Relaxed surfaces of Cu2WS4 (I-42m)

Miller indices refer to the conventional cell with roughly a = 5.4 Å, c = 10.1 Å. A slab's termination, or an adsorbate's site, needn't be the most stable one. Unless it was free, the lattice is the bulk crystal's, which may come from another functional.

A (001) slab (6 Cu, 12 S and 3 W atoms), relaxed in r2SCAN+rVV10:
21
Lattice="5.4178 0 0 0 5.4178 0 0 0 27.486" pbc="T T F"
S 4.124 1.293 7.397
S 1.293 4.124 7.397
W 0 0 8.676
Cu 2.709 0 8.689
Cu 0 2.709 8.689
S 1.288 1.288 9.968
S 4.13 4.13 9.968
S 4 1.417 12.459
S 1.417 4 12.459
Cu 2.709 0 13.743
Cu 0 2.709 13.743
W 2.709 2.709 13.743
S 1.417 1.417 15.027
S 4 4 15.027
S 4.13 1.288 17.518
S 1.288 4.13 17.518
W 0 0 18.81
Cu 2.709 0 18.797
Cu 0 2.709 18.797
S 1.293 1.293 20.089
S 4.124 4.124 20.089

A (001) slab (8 Cu, 16 S and 4 W atoms), relaxed in r2SCAN+rVV10 with the first 10 atoms held:
28
Lattice="5.4178 0 0 0 5.4178 0 0 0 32.5516" pbc="T T F"
Cu 2.709 0 13.743
Cu 0 2.709 13.743
W 2.709 2.709 13.743
S 1.418 1.418 15.05
S 4 4 15.05
S 4.127 1.291 17.501
S 1.291 4.127 17.501
W 0 0 18.809
Cu 2.709 0 18.809
Cu 0 2.709 18.809
S 4.124 1.294 7.414
S 1.294 4.124 7.414
W 0 0 8.691
Cu 2.709 0 8.705
Cu 0 2.709 8.705
S 1.288 1.288 9.984
S 4.13 4.13 9.984
S 4.002 1.416 12.464
S 1.416 4.002 12.464
S 1.293 1.293 20.088
S 4.125 4.125 20.088
S 3.997 1.421 22.568
S 1.421 3.997 22.568
Cu 2.709 0 23.847
Cu 0 2.709 23.847
W 2.709 2.709 23.861
S 1.415 1.415 25.138
S 4.003 4.003 25.138
